Relaxed structures from a DFT study of the C40 VSi2(0001) / 7 Cl atoms per nm² / C40 VSi2(0001) junction

They can include metastable forms and reference structures, such as a clean host or a free molecule. Learned potentials proposed many of the starting structures, and made any amorphous part.

One of the parted halves (Cl2Si40V20, net moment 13.8 μB), relaxed in r2SCAN with the first 24 atoms held:
62
Lattice="9.0595 0 0 -4.5298 7.8458 0 0 0 37" pbc="T T F"
Si 3.397 0.685 6.5
Si 7.927 0.685 6.5
V 1.132 1.961 6.5
V 5.662 1.961 6.5
Si -1.132 3.238 6.5
Si 3.397 3.238 6.5
Si 1.132 4.608 6.5
Si 5.662 4.608 6.5
V -1.132 5.884 6.5
V 3.397 5.884 6.5
Si -3.397 7.161 6.5
Si 1.132 7.161 6.5
V 2.265 0 8.609
V 6.795 0 8.609
Si -0.027 1.323 8.609
Si 4.503 1.323 8.609
Si 2.292 2.6 8.609
Si 6.822 2.6 8.609
V 0 3.923 8.609
V 4.53 3.923 8.609
Si -2.292 5.246 8.609
Si 2.238 5.246 8.609
Si 0.027 6.523 8.609
Si 4.557 6.523 8.609
V 4.53 0.003 10.721
Si 2.299 1.322 10.726
Si 6.826 1.325 10.713
Si -0.031 2.601 10.725
Si 4.502 2.598 10.713
V -2.262 3.921 10.721
V 2.265 3.926 10.721
Si 0.035 5.245 10.725
Si 4.561 5.248 10.713
Si -2.296 6.524 10.725
Si 2.237 6.521 10.713
V -4.527 7.843 10.72
Si 7.928 0.688 12.822
V 1.135 1.963 12.817
V 5.665 1.963 12.802
Si 3.402 3.237 12.822
Si 5.663 4.611 12.822
V -1.13 5.886 12.817
V 3.4 5.886 12.802
Si 1.138 7.16 12.822
Si 3.391 0.67 12.873
Si -1.121 3.255 12.873
Si 1.126 4.593 12.873
Si -3.386 7.178 12.873
V 6.798 0.001 14.889
Si -0.018 1.283 14.929
Si 2.289 2.643 14.929
V 4.533 3.924 14.888
Si -2.282 5.205 14.928
Si 0.024 6.566 14.929
Si 4.59 1.333 14.982
Si 6.741 2.593 14.982
Si 2.325 5.255 14.982
Si 4.476 6.516 14.982
V 2.268 0.002 15.083
V 0.004 3.924 15.084
Cl 2.267 0.004 17.331
Cl 0.003 3.923 17.331

One of the parted halves (Cl3Si40V20, net moment 12.6 μB), relaxed in r2SCAN with the first 24 atoms held:
63
Lattice="9.0595 0 0 -4.5298 7.8458 0 0 0 37" pbc="T T F"
V 2.281 0.265 26.246
V 6.811 0.265 26.246
Si 0.043 1.588 26.246
Si 4.573 1.588 26.246
Si 2.254 2.865 26.246
Si 6.784 2.865 26.246
V 0.016 4.188 26.246
V 4.546 4.188 26.246
Si -2.222 5.511 26.246
Si 2.308 5.511 26.246
Si -0.011 6.788 26.246
Si 4.519 6.788 26.246
Si 1.149 0.95 28.355
Si 5.678 0.95 28.355
V -1.116 2.226 28.355
V 3.414 2.226 28.355
Si 1.149 3.503 28.355
Si 5.679 3.503 28.355
Si -1.116 4.873 28.355
Si 3.414 4.873 28.355
V -3.381 6.149 28.355
V 1.149 6.149 28.355
Si -1.116 7.426 28.355
Si 3.414 7.426 28.355
Cl 6.807 0.263 17.535
Cl 0.017 4.192 17.539
Cl 4.546 4.191 17.532
V 6.809 0.266 19.765
V 0.017 4.19 19.774
V 4.546 4.189 19.756
Si 0.014 1.562 19.928
Si 4.481 1.567 19.893
Si 2.312 2.84 19.895
Si 6.818 2.891 19.922
Si -2.28 5.538 19.895
Si 2.276 5.486 19.923
Si 0.015 6.819 19.928
Si 4.609 6.812 19.893
V 2.28 0.266 19.968
Si 5.69 0.942 21.988
Si 1.147 0.952 22.033
Si 1.14 3.524 21.99
Si 5.658 3.519 21.999
Si -1.109 4.854 21.99
Si 3.432 4.859 21.999
Si -1.117 7.427 22.033
Si 3.4 7.436 21.988
V -1.123 2.233 22.052
V 3.412 2.226 22.06
V 1.154 6.145 22.051
V -3.381 6.152 22.06
V 0.014 0.263 24.135
V 4.547 0.267 24.135
Si 2.25 1.592 24.143
Si 6.775 1.589 24.133
Si 0.05 2.865 24.135
Si 4.581 2.863 24.138
V -2.25 4.188 24.133
V 2.281 4.188 24.133
Si -0.018 5.512 24.134
Si 4.51 5.513 24.138
Si -2.218 6.784 24.143
Si 2.315 6.787 24.133
